Relaxed structures: Fm-3m Cu(111) on Fm-3m Mg2Sn(111)

13 cells of Cu(111) on 4 of Mg2Sn(111), with [4-1-3] along [10-1]; the film is strained by +4.7% and +4.7% in the plane and −3.1% along its normal. The learned potential PET-MAD placed the film on the substrate, for up to three pairs of terminations. DFT then relaxed up to 6 Å on each side of the interface, with the rest of the substrate held and the rest of the film rigid, and the same atoms of each slab alone.

The interface (Cu78Mg48Sn24), relaxed in r2SCAN+rVV10:
150
Lattice="9.5282 0 0 -4.7641 8.2516 0 0 0 46.08" pbc="T T F"
Mg 0.002 -0.001 6.642
Mg 4.766 -0.001 6.642
Mg -2.38 4.125 6.642
Mg 2.384 4.125 6.642
Sn 2.382 1.374 7.292
Sn 7.146 1.374 7.292
Sn 0 5.5 7.292
Sn 4.764 5.5 7.292
Mg 0.003 2.749 8.381
Mg 4.767 2.749 8.381
Mg -2.379 6.875 8.381
Mg 2.385 6.875 8.381
Mg 2.385 1.374 10.265
Mg 7.149 1.374 10.265
Mg 0.003 5.5 10.265
Mg 4.767 5.5 10.265
Sn 0 2.75 11.27
Sn 4.764 2.75 11.27
Sn -2.382 6.876 11.27
Sn 2.382 6.876 11.27
Mg 0 0 12.243
Mg 4.764 0 12.243
Mg -2.382 4.126 12.243
Mg 2.382 4.126 12.243
Mg 0 2.75 14.188
Mg 4.764 2.75 14.188
Mg -2.382 6.876 14.188
Mg 2.382 6.876 14.188
Sn 0 0 15.16
Sn 4.764 0 15.16
Sn -2.382 4.126 15.16
Sn 2.382 4.126 15.16
Mg 2.382 1.375 16.133
Mg 7.146 1.375 16.133
Mg 0 5.501 16.133
Mg 4.764 5.501 16.133
Mg 0 0 18.078
Mg 4.764 0 18.078
Mg -2.382 4.126 18.078
Mg 2.382 4.126 18.078
Sn 2.382 1.375 19.05
Sn 7.146 1.375 19.05
Sn 0 5.501 19.05
Sn 4.764 5.501 19.05
Mg 0 2.75 20.023
Mg 4.764 2.75 20.023
Mg -2.382 6.876 20.023
Mg 2.382 6.876 20.023
Mg 2.382 1.375 21.967
Mg 7.146 1.375 21.967
Mg 0 5.501 21.967
Mg 4.764 5.501 21.967
Sn 0 2.75 22.94
Sn 4.764 2.75 22.94
Sn -2.382 6.876 22.94
Sn 2.382 6.876 22.94
Mg 0.002 0.007 23.894
Mg 7.141 4.122 23.925
Mg 0.004 8.249 23.912
Mg 2.389 4.126 23.969
Mg 0.002 2.805 25.841
Mg -2.408 6.877 25.816
Mg 2.396 6.873 25.824
Mg 4.748 2.732 25.852
Sn -0.018 0.121 26.843
Sn 7.083 4.121 26.928
Sn -0.022 8.139 26.884
Sn 2.461 4.154 27.048
Mg 2.422 1.365 27.491
Mg 7.029 1.361 27.534
Mg -0.024 5.403 27.51
Mg 4.819 5.661 27.515
Cu 4.922 0.819 29.469
Cu 5.715 3.316 29.476
Cu -1.271 3.909 29.494
Cu 4.538 7.687 29.478
Cu 0.549 1.97 29.552
Cu 3.105 2.701 29.592
Cu 1.264 4.533 29.576
Cu -3.069 5.787 29.585
Cu 1.956 7.146 29.567
Cu 2.321 0.073 29.683
Cu 3.719 5.158 29.675
Cu -0.592 6.598 29.656
Cu 7.577 1.38 29.868
Cu 3.47 1.178 31.544
Cu -0.209 5.005 31.517
Cu 4.954 6.239 31.518
Cu 0.847 0.532 31.573
Cu 5.963 1.841 31.552
Cu -0.844 2.534 31.598
Cu 1.651 3.075 31.559
Cu 4.242 3.704 31.558
Cu 6.787 4.316 31.559
Cu 2.312 5.622 31.583
Cu -2.048 6.869 31.596
Cu 0.552 7.584 31.583
Cu 3.132 8.048 31.601
Cu 6.427 0.342 33.544
Cu 8.962 0.978 33.543
Cu 2.007 1.59 33.539
Cu 7.143 2.856 33.533
Cu 2.762 4.136 33.527
Cu 5.324 4.774 33.535
Cu -1.644 5.398 33.544
Cu 0.897 6.06 33.544
Cu -3.496 7.309 33.542
Cu -0.933 7.956 33.54
Cu 4.568 2.234 33.556
Cu 0.208 3.54 33.56
Cu 3.491 6.646 33.561
Cu 2.392 0.129 35.523
Cu 4.957 0.764 35.523
Cu 7.522 1.399 35.523
Cu 0.559 2.034 35.523
Cu 3.124 2.668 35.523
Cu 5.69 3.303 35.523
Cu -1.273 3.938 35.523
Cu 1.292 4.572 35.523
Cu 3.857 5.207 35.523
Cu -3.106 5.842 35.523
Cu -0.54 6.477 35.523
Cu 2.025 7.111 35.523
Cu 4.59 7.746 35.523
Cu 0.928 0.549 37.499
Cu 3.493 1.184 37.499
Cu 6.059 1.819 37.499
Cu -0.904 2.453 37.499
Cu 1.661 3.088 37.499
Cu 4.226 3.723 37.499
Cu 6.792 4.358 37.499
Cu -0.171 4.992 37.499
Cu 2.394 5.627 37.499
Cu 4.959 6.262 37.499
Cu -2.004 6.897 37.499
Cu 0.562 7.531 37.499
Cu 3.127 8.166 37.499
Cu 6.425 0.338 39.455
Cu -0.538 0.973 39.455
Cu 2.028 1.608 39.455
Cu 4.593 2.243 39.455
Cu 7.158 2.877 39.455
Cu 0.195 3.512 39.455
Cu 2.76 4.147 39.455
Cu 5.326 4.782 39.455
Cu -1.637 5.416 39.455
Cu 0.928 6.051 39.455
Cu 3.493 6.686 39.455
Cu -3.47 7.321 39.455
Cu -0.904 7.955 39.455

The strained slab of Fm-3m Cu(111) alone (Cu78), relaxed in r2SCAN+rVV10:
78
Lattice="9.5282 0 0 -4.7641 8.2516 0 0 0 23.04" pbc="T T F"
Cu 2.375 0.12 6.601
Cu 4.941 0.755 6.601
Cu 7.507 1.389 6.602
Cu 0.543 2.025 6.601
Cu 3.108 2.659 6.601
Cu 5.674 3.293 6.601
Cu -1.29 3.929 6.601
Cu 1.276 4.564 6.601
Cu 3.84 5.197 6.602
Cu -3.122 5.832 6.601
Cu -0.557 6.468 6.601
Cu 2.008 7.102 6.601
Cu 4.574 7.737 6.601
Cu 0.908 0.544 8.557
Cu 3.472 1.178 8.557
Cu 6.04 1.813 8.557
Cu -0.924 2.449 8.557
Cu 1.642 3.083 8.558
Cu 4.208 3.717 8.557
Cu 6.772 4.353 8.558
Cu -0.19 4.989 8.557
Cu 2.375 5.622 8.558
Cu 4.94 6.255 8.557
Cu -2.024 6.891 8.557
Cu 0.542 7.527 8.558
Cu 3.107 8.162 8.557
Cu 6.406 0.334 10.532
Cu -0.559 0.969 10.532
Cu 2.007 1.603 10.532
Cu 4.572 2.237 10.531
Cu 7.138 2.872 10.532
Cu 0.175 3.509 10.532
Cu 2.741 4.142 10.532
Cu 5.306 4.777 10.532
Cu -1.657 5.412 10.532
Cu 0.909 6.047 10.532
Cu 3.474 6.681 10.532
Cu -3.49 7.316 10.532
Cu -0.924 7.951 10.532
Cu 2.373 0.123 12.506
Cu 4.938 0.757 12.506
Cu 7.504 1.392 12.506
Cu 0.541 2.027 12.506
Cu 3.106 2.662 12.506
Cu 5.671 3.296 12.506
Cu -1.292 3.931 12.506
Cu 1.274 4.566 12.506
Cu 3.839 5.201 12.506
Cu -3.124 5.835 12.506
Cu -0.559 6.47 12.506
Cu 2.007 7.105 12.506
Cu 4.572 7.739 12.506
Cu 0.91 0.542 14.483
Cu 3.475 1.177 14.483
Cu 6.04 1.812 14.483
Cu -0.923 2.447 14.483
Cu 1.643 3.081 14.483
Cu 4.208 3.716 14.483
Cu 6.773 4.351 14.483
Cu -0.19 4.986 14.483
Cu 2.376 5.62 14.483
Cu 4.941 6.255 14.483
Cu -2.022 6.89 14.483
Cu 0.543 7.525 14.483
Cu 3.109 8.159 14.483
Cu 6.407 0.332 16.439
Cu -0.556 0.967 16.439
Cu 2.009 1.601 16.439
Cu 4.574 2.236 16.439
Cu 7.14 2.871 16.439
Cu 0.177 3.506 16.439
Cu 2.742 4.14 16.439
Cu 5.307 4.775 16.439
Cu -1.656 5.41 16.439
Cu 0.91 6.044 16.439
Cu 3.475 6.679 16.439
Cu -3.488 7.314 16.439
Cu -0.923 7.949 16.439
